Relaxed structures from a DFT study of Ru on W's site beside a vacancy of S in free-standing monolayer 2H-WS2

They can include metastable forms and reference structures, such as a clean host or a free molecule. Learned potentials proposed many of the starting structures, and made any amorphous part.

A slab (RuS71W35, charge -1, net moment 1 μB), relaxed in rev-vdW-DF2:
107
Lattice="19.0394 0 0 -9.5197 16.4886 0 0 0 19" pbc="T T F"
S 0 1.711 7.905
S 3.174 1.842 7.914
S 15.865 1.842 7.914
S -1.597 4.571 7.903
S 1.596 4.57 7.903
S 0 7.338 7.938
S -6.329 12.813 7.946
S 6.329 12.813 7.946
S 9.52 12.828 7.939
S -7.87 15.548 7.865
S 7.871 15.549 7.866
S -4.734 15.568 7.936
S 4.734 15.568 7.935
S 6.348 1.843 7.965
S 9.52 1.841 7.983
S 12.692 1.843 7.965
S 4.764 4.582 7.966
S 7.934 4.584 7.988
S 11.106 4.584 7.988
S 14.275 4.582 7.966
S -3.176 7.321 7.963
S 3.175 7.321 7.963
S 6.347 7.328 7.983
S 9.52 7.328 7.989
S 12.692 7.328 7.983
S -4.757 10.069 7.973
S -1.587 10.077 7.963
S 1.587 10.077 7.963
S 4.757 10.07 7.973
S 7.932 10.075 7.974
S 11.107 10.075 7.974
S -3.163 12.82 7.962
S 0 12.825 7.967
S 3.163 12.82 7.962
S -1.579 15.577 7.968
S 1.579 15.577 7.968
Ru 9.52 16.327 9.332
W -1.502 2.742 9.423
W 1.502 2.741 9.424
W 3.184 0.016 9.479
W 6.344 0.003 9.533
W 9.52 0.003 9.55
W 12.696 0.003 9.532
W 15.855 0.017 9.479
W 4.738 2.748 9.523
W 14.301 2.748 9.523
W -3.153 5.476 9.526
W 0 5.479 9.485
W 3.153 5.476 9.525
W -4.752 8.238 9.55
W -1.583 8.238 9.529
W 1.583 8.238 9.529
W 4.752 8.238 9.55
W -6.344 10.998 9.541
W -3.17 10.992 9.542
W 0 10.99 9.539
W 3.17 10.992 9.542
W 6.344 10.998 9.541
W 9.52 11.01 9.535
W -4.755 13.744 9.525
W -1.585 13.742 9.542
W 1.586 13.742 9.541
W 4.755 13.744 9.525
W -7.917 13.772 9.491
W 7.917 13.772 9.49
W 7.926 2.748 9.557
W 11.114 2.748 9.557
W 6.338 5.496 9.555
W 9.52 5.497 9.565
W 12.701 5.496 9.555
W 7.931 8.25 9.558
W 11.108 8.25 9.558
S 3.058 1.843 11.048
S 15.981 1.844 11.048
S -7.975 15.661 11.009
S 7.975 15.663 11.009
S 6.315 1.83 11.116
S 9.52 1.832 11.129
S 12.724 1.83 11.116
S -1.52 4.502 11.068
S 1.521 4.502 11.068
S 4.731 4.567 11.11
S 7.923 4.579 11.134
S 11.116 4.579 11.134
S 14.308 4.567 11.11
S -3.152 7.303 11.11
S 0 7.295 11.086
S 3.152 7.303 11.11
S 6.337 7.33 11.13
S 9.52 7.336 11.135
S 12.702 7.33 11.13
S -4.757 10.079 11.119
S -1.584 10.066 11.112
S 1.584 10.066 11.112
S 4.757 10.079 11.118
S 7.936 10.098 11.119
S 11.103 10.098 11.119
S -3.177 12.829 11.112
S 0 12.823 11.116
S 3.178 12.829 11.112
S -6.358 12.855 11.096
S 6.358 12.856 11.095
S 9.52 12.879 11.073
S -4.781 15.585 11.087
S -1.595 15.575 11.117
S 1.595 15.575 11.117
S 4.781 15.585 11.087

A slab (RuS161W80, charge -1, net moment 1 μB), relaxed in r2SCAN+rVV10:
242
Lattice="28.5298 0 0 -14.2649 24.7075 0 0 0 19" pbc="T T F"
S 12.598 23.749 7.846
S 0.005 1.71 7.901
S 3.179 1.843 7.907
S 25.366 1.833 7.908
S -1.592 4.572 7.897
S 1.6 4.57 7.899
S 0.002 7.337 7.943
S 11.066 21.027 7.947
S 14.265 21.049 7.936
S -12.63 23.78 7.87
S -9.48 23.788 7.937
S 9.476 23.783 7.94
S 6.346 1.84 7.972
S 9.514 1.835 8.01
S 12.682 1.834 8.024
S 15.85 1.833 8.024
S 19.019 1.834 8.009
S 22.189 1.836 7.971
S 4.764 4.581 7.969
S 7.929 4.579 8.006
S 11.098 4.578 8.024
S 14.267 4.577 8.03
S 17.436 4.577 8.024
S 20.605 4.577 8.005
S 23.773 4.575 7.969
S -3.172 7.316 7.972
S 3.175 7.319 7.972
S 6.344 7.323 8.002
S 9.513 7.322 8.022
S 12.682 7.321 8.031
S 15.851 7.321 8.031
S 19.021 7.32 8.022
S 22.19 7.32 8.001
S -4.756 10.064 8.003
S -1.587 10.073 7.985
S 1.588 10.074 7.985
S 4.757 10.065 8.003
S 7.927 10.066 8.018
S 11.096 10.065 8.028
S 14.266 10.065 8.03
S 17.436 10.065 8.027
S 20.605 10.064 8.018
S -6.34 12.81 8.015
S -3.171 12.814 8.007
S 0 12.817 8.002
S 3.171 12.814 8.007
S 6.34 12.809 8.015
S 9.51 12.809 8.02
S 12.68 12.809 8.022
S 15.851 12.81 8.022
S 19.02 12.81 8.02
S -7.924 15.555 8.012
S -4.754 15.556 8.013
S -1.586 15.559 8.012
S 1.583 15.558 8.012
S 4.752 15.555 8.013
S 7.921 15.552 8.012
S 11.093 15.553 8.009
S 14.265 15.555 8.007
S 17.436 15.556 8.009
S -9.505 18.299 7.993
S -6.334 18.299 8.005
S -3.167 18.302 8.013
S -0.001 18.303 8.016
S 3.164 18.301 8.013
S 6.33 18.296 8.004
S 9.499 18.293 7.992
S 12.676 18.299 7.981
S 15.852 18.302 7.982
S -11.078 21.041 7.951
S -7.91 21.043 7.982
S -4.746 21.047 8.005
S -1.583 21.048 8.016
S 1.581 21.048 8.016
S 4.743 21.044 8.005
S 7.903 21.037 7.979
S -6.325 23.795 7.989
S -3.164 23.795 8.013
S 0 23.795 8.021
S 3.163 23.794 8.013
S 6.323 23.792 7.988
Ru 14.222 24.538 9.306
W -1.488 2.746 9.401
W 1.508 2.741 9.4
W 3.187 0.027 9.463
W 6.335 0.004 9.529
W 22.193 0.002 9.529
W 25.357 0.003 9.46
W 4.733 2.748 9.512
W 23.805 2.739 9.51
W -3.145 5.466 9.515
W 0.002 5.474 9.471
W 3.15 5.47 9.515
W -1.579 8.226 9.527
W 1.582 8.227 9.528
W -11.097 19.232 9.538
W 11.092 19.223 9.537
W 14.263 19.238 9.525
W -12.669 22.001 9.476
W -9.509 21.971 9.52
W 9.501 21.963 9.518
W 12.656 21.987 9.472
W 9.508 0.002 9.567
W 12.679 0.001 9.583
W 15.851 0.001 9.583
W 19.022 0.001 9.567
W 7.913 2.744 9.56
W 11.091 2.746 9.583
W 14.266 2.746 9.589
W 17.442 2.745 9.582
W 20.622 2.741 9.559
W 6.33 5.488 9.555
W 9.505 5.489 9.581
W 12.679 5.49 9.592
W 15.854 5.49 9.592
W 19.029 5.487 9.58
W 22.206 5.483 9.554
W -4.742 8.224 9.555
W 4.745 8.226 9.556
W 7.919 8.233 9.577
W 11.093 8.236 9.59
W 14.267 8.236 9.594
W 17.44 8.235 9.59
W 20.614 8.231 9.577
W -6.334 10.977 9.574
W -3.166 10.976 9.56
W 0 10.977 9.552
W 3.167 10.977 9.561
W 6.335 10.977 9.575
W 9.508 10.981 9.585
W 12.68 10.983 9.59
W 15.852 10.983 9.59
W 19.024 10.981 9.585
W -7.923 13.728 9.578
W -4.753 13.725 9.574
W -1.585 13.724 9.569
W 1.584 13.724 9.57
W 4.752 13.724 9.574
W 7.923 13.726 9.579
W 11.095 13.73 9.58
W 14.265 13.732 9.58
W 17.436 13.732 9.58
W -9.511 16.479 9.567
W -6.34 16.474 9.573
W -3.17 16.472 9.576
W -0.001 16.471 9.576
W 3.168 16.471 9.576
W 6.337 16.471 9.573
W 9.508 16.474 9.567
W 12.68 16.482 9.561
W 15.849 16.484 9.561
W -7.925 19.223 9.556
W -4.755 19.219 9.57
W -1.586 19.218 9.578
W 1.583 19.217 9.578
W 4.752 19.217 9.57
W 7.92 19.218 9.555
W -6.34 21.967 9.554
W -3.17 21.964 9.575
W -0.001 21.963 9.581
W 3.168 21.963 9.575
W 6.337 21.963 9.554
S 3.053 1.845 11.021
S 25.491 1.835 11.013
S -1.512 4.494 11.042
S 1.52 4.494 11.039
S 14.262 21.109 11.046
S -12.733 23.9 10.967
S 12.712 23.866 10.981
S 6.298 1.828 11.099
S 9.491 1.829 11.132
S 12.675 1.83 11.147
S 15.857 1.829 11.147
S 19.042 1.828 11.131
S 22.238 1.825 11.098
S 4.72 4.559 11.091
S 7.904 4.569 11.128
S 11.086 4.573 11.148
S 17.448 4.572 11.147
S 20.631 4.566 11.127
S 23.816 4.551 11.089
S -3.142 7.284 11.094
S 0.002 7.28 11.068
S 3.145 7.286 11.096
S 6.321 7.31 11.126
S 9.499 7.317 11.145
S 19.034 7.316 11.144
S 22.213 7.306 11.125
S -4.741 10.05 11.125
S -1.578 10.043 11.108
S 1.579 10.044 11.109
S 4.742 10.051 11.126
S 7.916 10.062 11.142
S 20.616 10.061 11.141
S -6.335 12.808 11.138
S -3.166 12.802 11.13
S -0.001 12.799 11.126
S 3.165 12.802 11.131
S 6.335 12.808 11.138
S 9.508 12.816 11.143
S 12.68 12.821 11.145
S 15.851 12.821 11.145
S 19.022 12.816 11.143
S -7.928 15.565 11.135
S -4.756 15.557 11.136
S -1.586 15.552 11.136
S 1.583 15.552 11.136
S 4.754 15.555 11.137
S 7.926 15.562 11.135
S 11.098 15.572 11.131
S 14.265 15.576 11.129
S 17.431 15.574 11.131
S -9.521 18.323 11.116
S -6.347 18.31 11.129
S -3.174 18.303 11.137
S -0.001 18.301 11.14
S 3.171 18.302 11.138
S 6.343 18.307 11.129
S 9.516 18.317 11.116
S 12.686 18.333 11.103
S 15.841 18.336 11.103
S -1.589 21.048 11.141
S 1.587 21.048 11.141
S -11.117 21.091 11.075
S -7.941 21.063 11.106
S -4.765 21.053 11.129
S 4.762 21.051 11.129
S 7.935 21.058 11.106
S 11.106 21.079 11.074
S -9.539 23.811 11.067
S -6.36 23.8 11.113
S -3.179 23.794 11.138
S 0 23.793 11.145
S 3.179 23.793 11.138
S 6.359 23.797 11.113
S 9.537 23.806 11.062
S 14.267 4.574 11.153
S 12.678 7.321 11.154
S 15.856 7.32 11.154
S 11.092 10.068 11.151
S 14.266 10.07 11.153
S 17.441 10.068 11.15

A slab (RuS71W35, charge -2), relaxed in rev-vdW-DF2:
107
Lattice="19.0394 0 0 -9.5197 16.4886 0 0 0 19" pbc="T T F"
S -7.799 15.496 7.835
S 3.153 1.829 7.947
S 15.83 1.855 7.935
S 1.589 4.579 7.931
S 4.724 15.564 7.944
S 7.891 15.591 7.926
S -0.014 1.656 7.986
S 6.338 1.84 7.99
S 9.51 1.84 8.011
S 12.678 1.847 7.995
S -1.597 4.549 7.956
S 4.757 4.579 7.997
S 7.926 4.585 8.019
S 11.097 4.586 8.019
S 14.266 4.591 7.996
S -3.171 7.312 7.997
S 0 7.336 7.973
S 3.175 7.324 7.998
S 6.343 7.331 8.017
S 9.513 7.332 8.022
S 12.689 7.331 8.016
S -4.747 10.058 8
S -1.58 10.072 7.994
S 1.592 10.076 7.996
S 4.762 10.078 8.008
S 7.93 10.085 8.011
S 11.106 10.077 8.004
S -6.307 12.79 7.967
S -3.151 12.81 7.986
S 0.007 12.82 7.996
S 3.17 12.823 7.997
S 6.344 12.833 7.988
S 9.516 12.836 7.974
S -4.722 15.559 7.96
S -1.576 15.571 7.994
S 1.578 15.576 7.995
W 1.477 2.759 9.445
Ru 9.635 16.215 9.367
W 15.793 0.051 9.508
W -1.553 2.699 9.465
W 4.726 2.738 9.546
W 0.01 5.481 9.523
W -4.74 13.732 9.547
W -7.886 13.761 9.51
W 7.922 13.807 9.534
W -6.344 16.47 9.496
W 6.349 -0.001 9.557
W 9.517 0.002 9.577
W 7.916 2.746 9.584
W 11.099 2.749 9.586
W 14.283 2.76 9.554
W -3.156 5.471 9.561
W 3.146 5.475 9.558
W 6.332 5.495 9.586
W 9.512 5.498 9.596
W 12.693 5.499 9.586
W -4.747 8.233 9.581
W -1.581 8.236 9.563
W 1.581 8.239 9.564
W 4.75 8.243 9.584
W 7.927 8.255 9.591
W 11.104 8.254 9.589
W -6.333 10.985 9.568
W -3.163 10.986 9.571
W 0.005 10.987 9.571
W 3.173 10.994 9.576
W 6.345 11.01 9.578
W 9.522 11.017 9.567
W -1.58 13.737 9.569
W 1.586 13.743 9.571
W 4.759 13.756 9.558
W 3.177 16.486 9.559
S 7.973 15.726 11.033
S 3.033 1.828 11.056
S 6.303 1.826 11.14
S 12.708 1.831 11.143
S 15.94 1.85 11.096
S -1.526 4.49 11.093
S 1.52 4.501 11.11
S 4.723 4.557 11.136
S 14.297 4.575 11.144
S -3.151 7.298 11.144
S -0.001 7.295 11.122
S 3.151 7.304 11.144
S -4.748 10.071 11.149
S -1.58 10.065 11.144
S 1.588 10.066 11.146
S 11.106 10.101 11.149
S -6.338 12.838 11.12
S -3.168 12.823 11.14
S 0.004 12.821 11.145
S 3.181 12.835 11.141
S 6.368 12.875 11.131
S 9.528 12.889 11.101
S -7.919 15.598 11.072
S -4.774 15.576 11.105
S -1.593 15.571 11.143
S 1.593 15.577 11.144
S 4.768 15.587 11.135
S 9.509 1.83 11.157
S 7.916 4.576 11.163
S 11.107 4.579 11.164
S 6.334 7.33 11.161
S 9.515 7.338 11.165
S 12.698 7.333 11.159
S 4.758 10.086 11.154
S 7.938 10.107 11.151

A slab (RuS161W80, charge -2), relaxed in r2SCAN+rVV10:
242
Lattice="28.5298 0 0 -14.2649 24.7075 0 0 0 19" pbc="T T F"
S -12.529 23.701 7.823
S 3.141 1.821 7.941
S 25.321 1.859 7.929
S -1.602 4.555 7.95
S 1.582 4.581 7.923
S 9.47 23.786 7.95
S 12.645 23.814 7.926
S -0.021 1.654 7.992
S 6.332 1.833 7.994
S 9.507 1.831 8.032
S 12.676 1.832 8.046
S 15.843 1.833 8.047
S 19.009 1.835 8.034
S 22.172 1.844 8.002
S 4.747 4.569 7.998
S 7.918 4.574 8.03
S 11.088 4.576 8.047
S 17.427 4.579 8.048
S 20.594 4.582 8.033
S 23.758 4.593 7.999
S -3.175 7.317 8.005
S -0.007 7.338 7.978
S 3.167 7.317 8.004
S 6.334 7.317 8.03
S 9.503 7.32 8.047
S 19.014 7.324 8.047
S 22.183 7.328 8.03
S -4.756 10.065 8.032
S -1.588 10.075 8.016
S 1.586 10.074 8.016
S 4.754 10.064 8.033
S 7.921 10.065 8.046
S 20.602 10.067 8.044
S -6.337 12.807 8.041
S -3.167 12.812 8.034
S 0.003 12.816 8.031
S 3.173 12.814 8.037
S 6.341 12.812 8.044
S 9.508 12.814 8.049
S 12.676 12.814 8.05
S 15.847 12.812 8.048
S 19.02 12.809 8.045
S -7.915 15.546 8.035
S -4.746 15.551 8.037
S -1.578 15.556 8.038
S 1.589 15.558 8.04
S 4.757 15.558 8.042
S 7.926 15.56 8.043
S 11.094 15.563 8.04
S 14.263 15.559 8.035
S 17.438 15.552 8.034
S -9.487 18.28 8.014
S -6.32 18.289 8.027
S -3.157 18.296 8.036
S 0.006 18.3 8.041
S 3.171 18.302 8.04
S 6.338 18.303 8.035
S 9.51 18.31 8.027
S 12.678 18.311 8.016
S 15.854 18.298 8.007
S -11.042 21.003 7.964
S -7.888 21.026 7.999
S -4.734 21.038 8.026
S -1.576 21.044 8.039
S 1.585 21.046 8.041
S 4.748 21.047 8.031
S 7.915 21.048 8.015
S 11.092 21.06 7.992
S 14.264 21.056 7.97
S -9.461 23.774 7.963
S -6.316 23.786 8.01
S -3.161 23.791 8.035
S 0 23.793 8.043
S 3.162 23.793 8.037
S 6.322 23.795 8.015
S 14.258 4.578 8.053
S 12.673 7.322 8.055
S 15.843 7.323 8.055
S 11.09 10.067 8.053
S 14.26 10.068 8.055
S 17.431 10.067 8.052
Ru 14.408 24.415 9.342
W -1.558 2.71 9.446
W 1.461 2.767 9.423
W 25.288 0.061 9.493
W 4.713 2.728 9.531
W 23.781 2.76 9.542
W 0.006 5.478 9.507
W 3.136 5.465 9.545
W -9.483 21.948 9.538
W -12.621 21.972 9.489
W 12.673 22.032 9.519
W -11.095 24.676 9.477
W 12.679 -0.002 9.605
W 15.848 0 9.606
W 19.016 0.003 9.592
W 22.194 -0.001 9.555
W 7.902 2.737 9.582
W 11.084 2.743 9.604
W 14.259 2.745 9.611
W 17.432 2.746 9.606
W 20.604 2.746 9.586
W -3.155 5.472 9.551
W 6.319 5.479 9.58
W 9.496 5.485 9.604
W 12.67 5.489 9.614
W 15.845 5.491 9.614
W 19.018 5.491 9.605
W 22.191 5.494 9.584
W -4.747 8.229 9.585
W -1.584 8.231 9.561
W 1.574 8.229 9.56
W 4.739 8.223 9.585
W 7.911 8.23 9.603
W 11.085 8.235 9.614
W 14.259 8.237 9.617
W 17.432 8.237 9.614
W 20.606 8.237 9.603
W -6.336 10.977 9.601
W -3.167 10.979 9.59
W 0 10.978 9.583
W 3.166 10.977 9.591
W 6.333 10.978 9.603
W 9.503 10.983 9.612
W 12.675 10.985 9.615
W 15.847 10.985 9.614
W 19.02 10.982 9.61
W -7.92 13.723 9.603
W -4.749 13.723 9.6
W -1.581 13.724 9.597
W 1.586 13.725 9.598
W 4.754 13.727 9.603
W 7.923 13.731 9.608
W 11.093 13.736 9.608
W 14.263 13.735 9.606
W 17.435 13.73 9.604
W -9.501 16.467 9.591
W -6.331 16.466 9.596
W -3.163 16.468 9.601
W 0.005 16.47 9.603
W 3.172 16.472 9.604
W 6.341 16.477 9.603
W 9.512 16.486 9.599
W 12.682 16.49 9.592
W 15.852 16.483 9.587
W -11.078 19.208 9.56
W -7.909 19.21 9.577
W -4.744 19.211 9.593
W -1.579 19.214 9.602
W 1.588 19.217 9.604
W 4.757 19.22 9.599
W 7.927 19.228 9.588
W 11.101 19.244 9.574
W 14.272 19.243 9.555
W -6.327 21.956 9.576
W -3.164 21.96 9.597
W 0.003 21.961 9.604
W 3.17 21.963 9.6
W 6.338 21.968 9.582
W 9.512 21.983 9.553
W -7.918 24.704 9.55
W -4.754 24.704 9.589
S 3.012 1.822 11.02
S -12.658 23.802 11.037
S 12.73 23.959 10.995
S 6.284 1.82 11.119
S 22.215 1.831 11.125
S 25.438 1.855 11.067
S -1.527 4.493 11.067
S 1.51 4.495 11.083
S 4.706 4.54 11.112
S 23.797 4.57 11.123
S -3.148 7.289 11.128
S -0.005 7.283 11.102
S 3.139 7.283 11.125
S -1.58 10.048 11.14
S 1.578 10.045 11.14
S -9.503 18.307 11.14
S 9.523 18.332 11.149
S 12.693 18.343 11.134
S 15.851 18.333 11.129
S -7.922 21.049 11.129
S -11.082 21.059 11.095
S 7.942 21.069 11.135
S 11.126 21.109 11.111
S 14.279 21.114 11.073
S -9.525 23.794 11.078
S -6.352 23.79 11.135
S 6.355 23.802 11.138
S 9.526 23.815 11.112
S 9.484 1.825 11.153
S 12.669 1.828 11.168
S 15.849 1.829 11.17
S 19.029 1.83 11.157
S 7.894 4.561 11.15
S 11.078 4.57 11.17
S 14.258 4.574 11.175
S 17.436 4.574 11.17
S 20.616 4.572 11.154
S 6.314 7.302 11.152
S 9.492 7.314 11.169
S 12.67 7.32 11.177
S 15.847 7.321 11.177
S 19.024 7.32 11.169
S 22.202 7.316 11.153
S 4.741 10.05 11.154
S -4.744 10.053 11.154
S 7.912 10.06 11.168
S 11.086 10.068 11.175
S 14.261 10.071 11.177
S 17.435 10.069 11.174
S 20.611 10.065 11.167
S -6.333 12.807 11.164
S -3.164 12.803 11.159
S 0.002 12.8 11.155
S 3.167 12.803 11.16
S 6.336 12.81 11.166
S 9.507 12.818 11.171
S 12.678 12.823 11.171
S 15.849 12.822 11.17
S 19.022 12.816 11.168
S -7.92 15.557 11.16
S -4.749 15.553 11.162
S -1.58 15.551 11.163
S 1.588 15.553 11.164
S 4.757 15.559 11.166
S 7.929 15.569 11.164
S 11.1 15.578 11.161
S 14.267 15.579 11.156
S 17.435 15.571 11.156
S -6.335 18.301 11.152
S -3.165 18.299 11.162
S 0.004 18.3 11.166
S 3.175 18.304 11.164
S 6.348 18.314 11.159
S -4.754 21.045 11.152
S -1.583 21.045 11.164
S 1.589 21.048 11.165
S 4.764 21.054 11.156
S -3.176 23.79 11.16
S -0.001 23.791 11.168
S 3.175 23.793 11.162
